Relaxed structures from a DFT study of N on O's site in amorphous In-Zn oxide (In:Zn = 2:1)

They can include metastable forms and reference structures, such as a clean host or a free molecule. Learned potentials proposed many of the starting structures, and made any amorphous part.

A periodic cell (In48NO95Zn24, charge +1), relaxed in r2SCAN:
168
Lattice="13.0123 0 0 0 13.0123 0 0 0 13.0123" pbc="T T T"
O 8.77 1.21 0.083
O 3.713 1.343 0.568
O 10.772 6.432 0.639
In 2.773 12.339 0.643
In 9.392 3.025 0.753
O 2.757 7.943 0.91
In 4.222 9.409 0.862
O 7.771 11.087 0.901
Zn 7.41 0.098 0.996
Zn 5.779 4.817 0.959
O 0.926 5.599 1.03
O 7.289 6.076 1.086
Zn 9.714 10.987 1.182
Zn 1.216 9.276 1.379
O 0.193 12.127 1.371
O 0.957 2.283 1.516
In 12.158 1.013 1.564
In 7.5 8.969 1.631
O 11.257 2.938 1.659
O 4.007 5.523 1.655
O 2.721 10.561 1.833
In 0.002 4.118 2.194
O 10.839 9.769 2.247
O 10.387 12.665 2.206
O 5.649 3.234 2.341
In 11.176 7.481 2.345
In 4.579 1.386 2.54
O 8.668 3.805 2.545
O 0.371 7.917 2.529
N 6.177 0.021 2.638
In 2.266 6.741 2.598
O 5.5 9.322 2.557
O 2.832 0.129 2.722
O 8.907 7.779 2.799
O 7.5 0.809 2.892
In 8.053 5.85 3.041
In 12.05 11.436 2.974
O 11.487 5.33 3.309
Zn 6.086 11.202 3.254
Zn 7.24 2.722 3.371
Zn 10.498 3.648 3.478
In 4.436 4.473 3.563
O 7.788 10.224 3.627
Zn 9.328 0.354 3.712
O 12.615 0.567 3.707
In 1.558 1.502 3.816
In 2.686 11.407 3.863
O 0.458 3.278 4.036
O 6.191 5.607 3.966
O 0.781 10.547 3.955
O 2.601 5.332 4.075
In 9.744 9.459 4.101
O 3.666 2.451 4.188
Zn 4.592 8.781 4.236
O 2.721 8.026 4.309
O 11.258 8.015 4.42
O 10.088 2.103 4.576
In 0.475 8.378 4.584
O 4.481 10.735 4.658
O 11.173 11.021 4.843
O 8.905 5.552 4.964
Zn 0.978 4.63 5.197
O 7.029 2.611 5.267
O 8.525 12.503 5.271
Zn 11.828 1.483 5.351
In 11.029 6.173 5.442
O 1.805 12.933 5.367
Zn 7.493 10.74 5.471
O 0.169 6.484 5.618
In 3.311 6.457 5.843
O 5.153 7.587 5.761
In 0.091 11.514 5.779
O 5.44 0.189 5.984
In 4.909 2.308 5.968
In 8.96 3.601 5.981
In 6.58 5.824 5.997
O 9.09 9.739 6.076
O 4.692 4.605 6.162
O 10.95 4.286 6.323
O 0.52 9.411 6.362
Zn 4.834 11.507 6.507
In 7.411 0.755 6.585
O 0.181 2.245 6.62
In 10.006 11.702 6.588
O 1.999 5.018 6.741
O 11.732 12.926 6.754
O 6.58 10.456 7.13
In 1.54 0.767 7.367
O 8.825 2.14 7.431
O 7.657 4.678 7.36
O 10.864 7.388 7.391
O 3.241 2.043 7.485
Zn 0.904 6.527 7.504
O 7.411 7.395 7.466
In 5.552 8.651 7.543
Zn 12.062 8.946 7.521
O 2.701 7.565 7.595
Zn 3.242 3.999 7.712
In 9.167 8.532 7.705
O 4.031 10.238 7.748
O 1.048 11.587 7.686
O 5.971 1.995 7.82
In 12.113 3.526 7.811
In 2.008 9.616 7.881
O 11.016 10.457 8.029
O 8.57 12.521 8.009
Zn 7.303 3.112 8.565
O 13.009 5.199 8.688
O 0.276 8.071 8.818
In 12.191 12.006 8.799
Zn 9.542 1.265 8.941
In 4.523 1.064 8.982
In 7.769 5.983 9.078
In 7.46 11.097 9.072
O 0.455 0.745 9.218
O 5.239 7.463 9.178
O 3.118 12.555 9.259
O 3.097 4.947 9.403
O 9.795 5.646 9.436
O 11.036 2.869 9.49
In 11.575 6.709 9.463
O 8.678 9.395 9.496
O 5.829 12.476 9.523
In 3.232 7.137 9.677
O 6.549 4.442 9.875
O 10.757 0.145 9.952
O 2.613 9.313 9.967
In 4.148 10.884 9.953
O 8.092 2.002 10.208
O 5.978 9.943 10.369
Zn 1.621 12.623 10.37
In 1.143 4.77 10.51
O 0.199 11.137 10.454
Zn 7.028 0.52 10.688
In 12.236 1.615 10.668
O 4.303 2.216 10.658
Zn 10.461 4.317 10.667
In 4.623 4.318 10.82
O 11.456 8.306 10.834
In 0.576 8.891 10.822
O 7.782 6.889 10.973
O 8.138 11.774 11.037
O 1.623 6.824 11.147
In 6.026 7.901 11.124
O 12.119 5.343 11.16
O 0.658 2.903 11.265
Zn 7.534 3.526 11.347
In 9.766 9.406 11.289
O 4.489 6.465 11.523
In 9.754 12.912 11.804
O 2.799 4.198 12.071
O 1.547 0.144 12.202
O 9.163 4.323 12.16
In 6.41 11.051 12.215
O 6.216 0.178 12.432
Zn 5.154 1.778 12.364
O 10.585 11.046 12.385
O 4.151 11.069 12.425
O 11.685 0.664 12.476
O 5.939 3.598 12.468
In 12.683 11.585 12.453
In 2.033 2.311 12.698
In 8.849 6.485 12.735
O 0.477 9.662 12.729
In 2.888 6.109 12.865
Zn 12.441 6.058 12.851
O 6.05 8.973 12.95
O 8.867 8.597 12.976

A periodic cell (In48NO95Zn24, charge +1), relaxed in HSE06:
168
Lattice="13.0123 0 0 0 13.0123 0 0 0 13.0123" pbc="T T T"
O 8.799 1.196 0.064
O 3.708 1.359 0.572
O 10.762 6.47 0.642
In 2.831 12.34 0.63
In 9.386 3.01 0.742
Zn 5.78 4.814 0.95
O 2.772 7.933 0.923
In 4.228 9.405 0.887
O 7.759 11.074 0.904
Zn 7.413 0.101 0.978
O 0.925 5.589 1.052
O 7.292 6.072 1.101
Zn 9.713 10.998 1.187
Zn 1.221 9.27 1.363
O 0.126 12.113 1.377
O 0.924 2.275 1.492
In 12.135 1.002 1.552
O 11.243 2.929 1.645
In 7.497 8.968 1.623
O 4.004 5.523 1.655
O 2.71 10.569 1.829
In 13.004 4.097 2.191
O 10.37 12.667 2.22
O 5.642 3.234 2.334
O 10.819 9.77 2.269
In 11.169 7.484 2.355
In 4.586 1.386 2.537
O 8.648 3.804 2.508
O 0.369 7.924 2.536
N 6.19 0.046 2.639
In 2.254 6.735 2.598
O 5.509 9.318 2.561
O 2.836 0.135 2.714
O 8.879 7.782 2.803
O 7.483 0.817 2.878
In 12.023 11.445 2.993
In 8.038 5.851 3.052
Zn 6.106 11.21 3.233
O 11.521 5.321 3.292
Zn 7.231 2.732 3.375
Zn 10.456 3.683 3.454
In 4.435 4.467 3.543
Zn 9.31 0.377 3.72
O 12.601 0.584 3.688
O 7.786 10.226 3.65
In 1.545 1.482 3.79
In 2.662 11.413 3.84
O 0.519 3.276 4.012
O 6.202 5.564 4.006
O 0.769 10.56 3.966
O 2.633 5.348 4.077
In 9.734 9.453 4.109
O 3.697 2.448 4.184
Zn 4.573 8.79 4.24
O 2.709 8.016 4.307
O 11.245 8.001 4.415
O 10.085 2.134 4.577
In 0.47 8.381 4.583
O 4.448 10.744 4.636
O 8.981 5.49 4.901
O 11.175 11.009 4.854
Zn 0.996 4.633 5.184
Zn 11.825 1.49 5.344
O 7.024 2.611 5.273
O 8.54 12.513 5.29
In 11.041 6.161 5.436
O 1.778 12.951 5.353
Zn 7.521 10.75 5.497
O 0.167 6.489 5.61
In 3.293 6.46 5.846
O 5.138 7.57 5.774
In 0.093 11.503 5.789
O 5.463 0.18 5.996
In 4.91 2.285 5.962
In 8.97 3.599 5.985
In 6.515 5.779 6.036
O 9.11 9.732 6.09
O 4.675 4.597 6.205
O 10.942 4.309 6.366
O 0.52 9.403 6.361
Zn 4.845 11.488 6.476
In 7.415 0.757 6.595
O 0.149 2.269 6.641
In 10.021 11.706 6.594
O 1.997 5.019 6.739
O 11.749 12.923 6.739
O 6.587 10.427 7.146
In 1.505 0.792 7.34
O 7.675 4.692 7.349
O 8.814 2.143 7.428
O 10.849 7.395 7.403
O 3.229 2.02 7.482
Zn 0.896 6.519 7.503
O 7.4 7.378 7.498
In 5.556 8.637 7.536
Zn 12.053 8.947 7.523
O 2.686 7.558 7.598
Zn 3.241 3.994 7.711
In 9.147 8.52 7.706
O 4.026 10.22 7.718
O 1.067 11.591 7.676
O 5.95 1.996 7.81
In 12.104 3.55 7.834
In 2.005 9.608 7.87
O 11.048 10.488 8.019
O 8.575 12.513 8.001
Zn 7.278 3.115 8.551
O 0 5.204 8.71
O 0.269 8.077 8.824
In 12.21 12.014 8.796
In 4.519 1.053 8.974
Zn 9.532 1.283 8.952
In 7.796 5.973 9.091
In 7.481 11.099 9.079
O 0.468 0.733 9.214
O 5.202 7.528 9.201
O 3.151 12.536 9.317
O 3.094 4.947 9.411
O 11.054 2.878 9.511
O 9.81 5.668 9.468
In 11.588 6.717 9.474
O 8.713 9.413 9.493
O 5.848 12.471 9.478
In 3.22 7.136 9.677
O 10.766 0.156 9.939
O 6.545 4.46 9.857
O 2.609 9.325 9.946
In 4.184 10.855 9.871
O 8.072 2.012 10.195
O 5.985 9.957 10.394
Zn 1.626 12.61 10.381
In 1.153 4.772 10.526
O 0.188 11.146 10.461
O 4.344 2.228 10.627
Zn 7.025 0.511 10.676
In 12.251 1.608 10.657
Zn 10.485 4.334 10.69
In 4.62 4.321 10.815
O 11.466 8.311 10.831
In 0.581 8.905 10.809
O 7.763 6.879 10.983
O 8.135 11.788 11.041
O 1.64 6.826 11.147
In 6.019 7.9 11.135
O 0.684 2.885 11.235
O 12.144 5.35 11.179
Zn 7.528 3.54 11.33
In 9.779 9.391 11.297
O 4.489 6.456 11.521
In 9.771 12.9 11.783
O 2.793 4.195 12.079
O 1.566 0.125 12.226
O 9.16 4.321 12.171
In 6.403 11.056 12.225
O 6.213 0.186 12.419
Zn 5.142 1.787 12.355
O 10.58 11.041 12.382
O 11.696 0.656 12.455
O 5.934 3.611 12.451
O 4.195 11.07 12.509
In 12.683 11.573 12.46
In 2.017 2.306 12.705
In 8.832 6.485 12.747
O 0.481 9.656 12.712
In 2.9 6.106 12.866
Zn 12.436 6.072 12.874
O 8.854 8.59 12.961
O 6.043 8.96 12.956

A periodic cell (In48NO95Zn24, net moment 1 μB), relaxed in r2SCAN:
168
Lattice="13.0123 0 0 0 13.0123 0 0 0 13.0123" pbc="T T T"
O 3.695 1.351 0.574
O 10.779 6.468 0.645
In 2.771 12.334 0.652
In 4.205 9.382 0.838
In 9.225 2.785 0.909
O 2.739 7.924 0.928
O 7.799 11.06 0.901
Zn 5.782 4.848 0.97
O 0.92 5.584 1.051
O 7.197 6.222 1.117
Zn 7.399 0.126 1.17
Zn 9.727 10.965 1.17
Zn 1.221 9.272 1.396
O 0.251 12.106 1.367
In 12.171 0.996 1.548
O 0.931 2.292 1.485
In 7.481 8.924 1.594
O 11.205 2.897 1.663
O 3.987 5.505 1.664
O 2.745 10.55 1.84
O 10.471 12.627 2.145
In 12.967 4.091 2.184
O 10.853 9.756 2.25
O 5.641 3.211 2.349
O 8.258 1.431 2.351
In 11.182 7.475 2.371
N 5.86 12.738 2.413
In 4.561 1.356 2.545
O 8.69 4.054 2.544
O 0.371 7.921 2.548
In 2.24 6.705 2.614
O 5.454 9.151 2.55
O 2.751 0.144 2.72
O 8.916 7.818 2.813
In 12.08 11.421 2.963
In 8 5.949 3.087
Zn 5.934 11.017 3.199
Zn 7.301 2.782 3.332
O 11.524 5.372 3.322
Zn 10.456 3.734 3.431
Zn 9.427 0.534 3.621
In 4.427 4.451 3.558
O 7.705 10.204 3.629
O 12.607 0.563 3.716
In 1.539 1.5 3.83
In 2.699 11.42 3.856
O 0.452 3.275 4.037
O 6.146 5.622 3.998
O 0.802 10.541 3.964
O 2.597 5.299 4.095
In 9.717 9.486 4.079
O 3.667 2.427 4.189
O 2.696 7.975 4.336
Zn 4.561 8.698 4.253
O 11.246 8.041 4.447
O 10.162 2.221 4.615
In 0.471 8.375 4.604
O 4.436 10.652 4.686
O 11.193 11.014 4.829
O 8.868 5.63 5.03
O 8.568 12.586 5.143
O 7.034 2.609 5.218
Zn 0.95 4.626 5.215
Zn 11.86 1.536 5.359
Zn 7.481 10.831 5.437
O 1.812 12.945 5.386
In 11.008 6.214 5.482
O 0.158 6.487 5.644
O 5.143 7.566 5.809
In 0.102 11.518 5.778
O 5.481 0.159 5.879
In 3.306 6.422 5.868
In 4.909 2.288 5.956
In 8.979 3.637 5.981
In 6.577 5.831 6.026
O 9.065 9.793 6.045
O 4.688 4.582 6.201
O 10.94 4.355 6.396
O 0.521 9.412 6.378
In 7.446 0.779 6.519
Zn 4.845 11.505 6.494
In 10.013 11.746 6.521
O 0.186 2.281 6.66
O 11.752 12.94 6.738
O 1.984 4.998 6.762
O 6.588 10.479 7.118
In 1.542 0.775 7.383
O 8.853 2.141 7.39
O 7.647 4.671 7.377
O 10.835 7.403 7.43
O 3.258 2.027 7.5
Zn 0.9 6.522 7.523
O 7.428 7.408 7.492
Zn 12.064 8.944 7.543
O 2.695 7.557 7.607
In 5.57 8.671 7.562
Zn 3.249 3.987 7.724
In 9.16 8.601 7.686
O 1.051 11.585 7.691
O 5.975 1.95 7.775
O 4.042 10.251 7.76
In 12.078 3.529 7.86
In 2.022 9.619 7.883
O 8.561 12.516 7.936
O 10.999 10.466 7.982
Zn 7.257 3.114 8.549
O 13.007 5.197 8.713
O 0.268 8.056 8.824
In 12.178 11.996 8.783
Zn 9.511 1.289 8.946
In 4.555 1.063 9.016
In 7.794 5.979 9.094
In 7.45 11.14 9.074
O 0.442 0.729 9.217
O 5.242 7.463 9.182
O 3.129 12.56 9.26
O 3.107 4.946 9.414
O 11.01 2.87 9.543
O 9.798 5.582 9.496
In 11.557 6.673 9.48
O 8.672 9.417 9.494
O 5.845 12.503 9.609
In 3.238 7.136 9.685
O 10.743 0.136 9.91
O 6.548 4.459 9.897
O 2.613 9.309 9.968
In 4.15 10.894 9.991
O 8.011 2.035 10.102
O 5.981 9.943 10.363
O 0.192 11.116 10.44
Zn 1.615 12.602 10.354
In 1.146 4.763 10.52
In 12.225 1.597 10.671
O 4.316 2.227 10.68
Zn 7.093 0.554 10.837
In 4.636 4.329 10.84
Zn 10.434 4.287 10.794
O 11.457 8.278 10.833
In 0.574 8.873 10.817
O 7.805 6.89 10.991
O 8.13 11.756 11.029
In 6.046 7.906 11.121
O 0.681 2.872 11.222
O 12.122 5.311 11.192
O 1.624 6.819 11.15
In 9.743 9.334 11.294
Zn 7.561 3.503 11.359
O 4.489 6.481 11.541
In 9.805 12.815 11.777
O 2.791 4.2 12.073
O 1.567 0.13 12.185
In 6.418 11.074 12.233
O 9.136 4.252 12.292
Zn 5.163 1.782 12.394
O 10.617 10.967 12.369
O 4.125 11.053 12.403
O 6.194 0.166 12.527
O 11.729 0.596 12.457
O 5.948 3.611 12.492
In 12.711 11.558 12.455
O 8.689 1.202 12.733
In 2.032 2.299 12.68
O 0.512 9.643 12.727
In 8.83 6.407 12.787
In 2.879 6.105 12.873
Zn 12.434 6.053 12.873
O 6.04 9.001 12.933
O 8.86 8.54 12.98

A periodic cell (In48NO95Zn24, net moment 1 μB), relaxed in HSE06:
168
Lattice="13.0123 0 0 0 13.0123 0 0 0 13.0123" pbc="T T T"
O 3.69 1.363 0.57
In 2.824 12.335 0.628
O 10.769 6.501 0.651
In 9.226 2.781 0.91
O 2.753 7.915 0.934
In 4.211 9.379 0.853
O 7.781 11.039 0.909
Zn 5.781 4.849 0.964
O 0.915 5.577 1.07
O 7.204 6.218 1.129
Zn 7.397 0.145 1.151
Zn 9.721 10.979 1.175
Zn 1.225 9.264 1.376
O 0.191 12.091 1.372
In 12.151 0.984 1.534
O 0.9 2.287 1.463
In 7.479 8.914 1.58
O 11.198 2.888 1.659
O 3.982 5.505 1.664
O 2.741 10.562 1.822
In 12.959 4.075 2.183
O 10.456 12.63 2.158
O 8.248 1.443 2.348
O 5.631 3.212 2.349
O 10.832 9.758 2.269
In 11.179 7.478 2.381
N 5.847 12.756 2.408
In 4.552 1.367 2.537
O 8.68 4.065 2.524
O 5.46 9.154 2.549
In 2.234 6.703 2.611
O 0.373 7.926 2.555
O 2.747 0.15 2.706
O 8.89 7.821 2.815
In 12.054 11.428 2.979
In 7.996 5.949 3.099
Zn 5.955 11.021 3.194
Zn 7.297 2.795 3.333
O 11.542 5.364 3.311
Zn 10.435 3.753 3.419
Zn 9.412 0.552 3.626
In 4.43 4.45 3.55
O 12.592 0.582 3.699
O 7.707 10.21 3.657
In 1.522 1.483 3.809
In 2.678 11.426 3.828
O 0.509 3.28 4.014
O 6.159 5.592 4.023
O 0.795 10.554 3.972
O 2.629 5.318 4.095
In 9.707 9.479 4.086
O 3.693 2.424 4.189
O 2.687 7.968 4.333
Zn 4.545 8.711 4.254
O 11.235 8.028 4.441
O 10.155 2.249 4.623
In 0.468 8.377 4.604
O 4.405 10.666 4.665
O 11.199 11.003 4.841
O 8.904 5.601 5.007
O 7.03 2.603 5.222
Zn 0.966 4.638 5.201
O 8.589 12.594 5.165
Zn 11.849 1.534 5.357
O 1.784 12.963 5.373
In 11.009 6.211 5.482
Zn 7.513 10.839 5.466
O 0.151 6.492 5.638
O 5.135 7.554 5.816
In 0.105 11.505 5.786
O 5.506 0.147 5.896
In 3.298 6.427 5.87
In 4.916 2.265 5.95
In 8.983 3.637 5.991
In 6.538 5.795 6.049
O 9.091 9.782 6.06
O 4.682 4.578 6.222
O 10.926 4.377 6.428
O 0.528 9.405 6.378
In 7.453 0.779 6.528
Zn 4.855 11.482 6.474
In 10.031 11.745 6.531
O 0.152 2.304 6.675
O 11.771 12.936 6.725
O 1.989 5.005 6.756
O 6.596 10.444 7.132
In 1.504 0.802 7.353
O 8.84 2.144 7.393
O 7.653 4.676 7.375
O 10.822 7.413 7.439
O 3.245 2.004 7.495
Zn 0.895 6.519 7.52
O 7.414 7.387 7.522
Zn 12.057 8.948 7.544
O 2.685 7.554 7.61
In 5.567 8.656 7.56
Zn 3.248 3.98 7.719
In 9.136 8.58 7.686
O 4.043 10.234 7.748
O 1.071 11.59 7.681
O 5.956 1.948 7.769
In 12.068 3.556 7.873
In 2.027 9.618 7.876
O 8.563 12.502 7.925
O 11.036 10.496 7.976
Zn 7.234 3.109 8.547
O 13.01 5.202 8.728
O 0.26 8.059 8.831
In 12.199 12.005 8.782
In 4.549 1.042 9.004
Zn 9.51 1.313 8.956
In 7.813 5.963 9.106
In 7.469 11.134 9.075
O 0.458 0.722 9.211
O 5.207 7.515 9.205
O 3.162 12.533 9.324
O 3.103 4.942 9.418
O 9.81 5.606 9.52
In 11.568 6.683 9.49
O 8.707 9.428 9.489
O 11.032 2.88 9.557
O 5.863 12.494 9.564
In 3.225 7.131 9.685
O 10.755 0.149 9.897
O 6.543 4.466 9.885
O 2.606 9.314 9.954
In 4.177 10.863 9.96
O 8.006 2.039 10.108
O 5.994 9.95 10.388
O 0.181 11.126 10.448
Zn 1.617 12.595 10.364
In 1.152 4.764 10.531
O 4.362 2.233 10.644
In 12.242 1.592 10.659
Zn 7.085 0.535 10.804
In 4.633 4.327 10.834
Zn 10.453 4.303 10.81
O 11.464 8.285 10.83
In 0.575 8.886 10.804
O 7.778 6.867 10.999
O 8.134 11.762 11.027
In 6.038 7.899 11.129
O 0.699 2.862 11.201
O 12.142 5.321 11.206
O 1.638 6.816 11.15
In 9.758 9.332 11.298
Zn 7.555 3.513 11.356
O 4.487 6.468 11.539
In 9.815 12.819 11.753
O 2.787 4.193 12.079
O 1.582 0.119 12.205
In 6.425 11.075 12.24
O 9.134 4.255 12.298
O 11.741 0.591 12.435
Zn 5.153 1.786 12.38
O 4.158 11.048 12.44
O 10.605 10.974 12.366
O 6.2 0.171 12.507
O 5.939 3.62 12.48
In 12.704 11.548 12.461
O 8.728 1.19 12.746
In 2.012 2.296 12.69
O 0.509 9.637 12.71
In 8.818 6.407 12.794
In 2.888 6.098 12.873
Zn 12.426 6.067 12.891
O 6.029 8.986 12.935
O 8.843 8.533 12.954

A periodic cell (In48NO95Zn24, charge -1), relaxed in r2SCAN:
168
Lattice="13.0123 0 0 0 13.0123 0 0 0 13.0123" pbc="T T T"
O 3.771 1.56 0.635
O 10.797 6.521 0.65
In 3.345 12.416 0.677
In 9.179 2.772 0.906
O 2.744 7.931 0.935
In 4.236 9.366 0.852
O 7.771 11.072 0.933
Zn 5.79 4.875 0.982
O 0.918 5.621 1.071
O 7.214 6.241 1.141
Zn 9.704 11.003 1.179
Zn 1.249 9.329 1.407
Zn 7.042 12.986 1.357
O 0.862 2.343 1.458
O 0.132 12.093 1.452
In 12.168 0.998 1.573
In 7.46 8.922 1.621
O 11.156 2.885 1.683
O 4.004 5.52 1.67
O 2.762 10.581 1.768
N 5.26 12.462 2.08
In 12.928 4.114 2.164
O 10.41 12.662 2.16
O 8.094 1.329 2.254
O 10.786 9.779 2.291
O 5.63 3.197 2.374
In 11.178 7.527 2.376
O 8.654 4.002 2.56
In 2.227 6.729 2.623
O 0.368 7.965 2.558
O 5.446 9.069 2.568
O 2.624 0.258 2.738
In 4.552 1.332 2.658
O 8.885 7.825 2.851
In 12.01 11.438 3.022
In 7.995 5.931 3.1
Zn 5.85 11.032 3.189
Zn 7.277 2.741 3.333
O 11.492 5.384 3.315
Zn 10.449 3.731 3.432
In 4.423 4.457 3.549
Zn 9.349 0.546 3.585
O 7.644 10.252 3.639
O 12.548 0.583 3.776
In 2.694 11.476 3.752
In 1.476 1.527 3.913
O 0.433 3.32 4.031
O 6.142 5.615 4.024
O 0.808 10.577 3.978
O 2.607 5.317 4.1
In 9.666 9.484 4.107
O 3.672 2.47 4.255
Zn 4.54 8.709 4.271
O 2.682 7.976 4.356
O 11.232 8.057 4.456
O 10.112 2.215 4.597
In 0.472 8.411 4.611
O 4.365 10.654 4.697
O 11.192 10.989 4.885
O 8.872 5.631 5.027
O 8.566 12.598 5.147
O 7.029 2.607 5.222
Zn 0.949 4.659 5.208
Zn 11.793 1.518 5.41
Zn 7.451 10.867 5.444
O 1.799 12.989 5.446
In 11.009 6.223 5.473
O 0.155 6.507 5.645
O 5.144 7.585 5.832
In 0.127 11.545 5.797
O 5.482 0.164 5.866
In 3.311 6.428 5.884
In 4.901 2.301 5.987
In 8.975 3.641 5.971
In 6.565 5.852 6.05
O 9.034 9.809 6.066
O 4.695 4.616 6.272
O 10.944 4.358 6.38
O 0.525 9.424 6.391
In 7.448 0.787 6.528
Zn 4.814 11.513 6.476
In 10.015 11.752 6.544
O 0.162 2.274 6.687
O 1.977 5 6.765
O 11.75 12.94 6.774
O 6.573 10.505 7.127
In 1.548 0.786 7.439
O 8.891 2.13 7.357
O 7.666 4.689 7.375
O 10.84 7.409 7.433
Zn 0.899 6.53 7.528
O 7.44 7.426 7.512
Zn 12.068 8.953 7.546
O 3.262 2.046 7.55
O 2.685 7.56 7.618
In 5.578 8.695 7.585
Zn 3.252 4.009 7.747
In 9.177 8.618 7.708
O 1.049 11.58 7.723
O 5.978 1.944 7.774
O 4.036 10.265 7.773
In 12.074 3.556 7.864
In 2.022 9.627 7.901
O 8.561 12.524 7.94
O 11.006 10.47 8.011
Zn 7.221 3.158 8.524
O 0.007 5.206 8.731
O 0.266 8.069 8.838
In 12.201 11.988 8.833
Zn 9.515 1.316 8.954
In 4.578 1.071 9.057
In 7.819 5.995 9.106
In 7.467 11.153 9.086
O 5.233 7.462 9.182
O 0.473 0.712 9.279
O 3.135 12.582 9.291
O 3.111 4.958 9.434
O 9.82 5.581 9.497
In 11.572 6.678 9.494
O 8.708 9.443 9.513
O 11.014 2.898 9.554
O 5.871 12.512 9.639
In 3.232 7.144 9.7
O 10.748 0.151 9.914
O 6.555 4.498 9.898
O 7.976 2.08 10.005
O 2.62 9.306 9.981
In 4.173 10.899 9.991
O 6.024 9.932 10.318
O 0.237 11.131 10.494
Zn 1.668 12.657 10.471
In 1.163 4.749 10.551
In 12.215 1.618 10.677
O 4.394 2.251 10.709
Zn 7.165 0.597 10.846
Zn 10.441 4.304 10.829
O 11.457 8.273 10.848
In 0.577 8.885 10.834
In 4.656 4.353 10.861
O 7.83 6.932 10.989
O 8.176 11.772 11.046
In 6.052 7.917 11.113
O 0.732 2.832 11.212
O 12.144 5.305 11.218
O 1.617 6.823 11.167
Zn 7.622 3.502 11.34
In 9.768 9.365 11.322
O 4.493 6.5 11.555
In 9.862 12.827 11.823
O 2.792 4.207 12.085
In 6.463 11.084 12.211
O 1.786 0.042 12.335
O 9.142 4.33 12.309
O 4.242 10.997 12.289
O 8.863 1.456 12.435
O 10.651 10.98 12.406
O 6.267 0.224 12.512
O 11.826 0.578 12.458
Zn 5.248 1.866 12.453
O 6.021 3.68 12.497
In 12.815 11.56 12.525
In 2.039 2.263 12.724
In 8.838 6.443 12.795
O 0.425 9.568 12.764
In 2.88 6.108 12.888
Zn 12.455 6.131 12.867
O 6.063 8.996 12.932
O 8.866 8.572 13.006
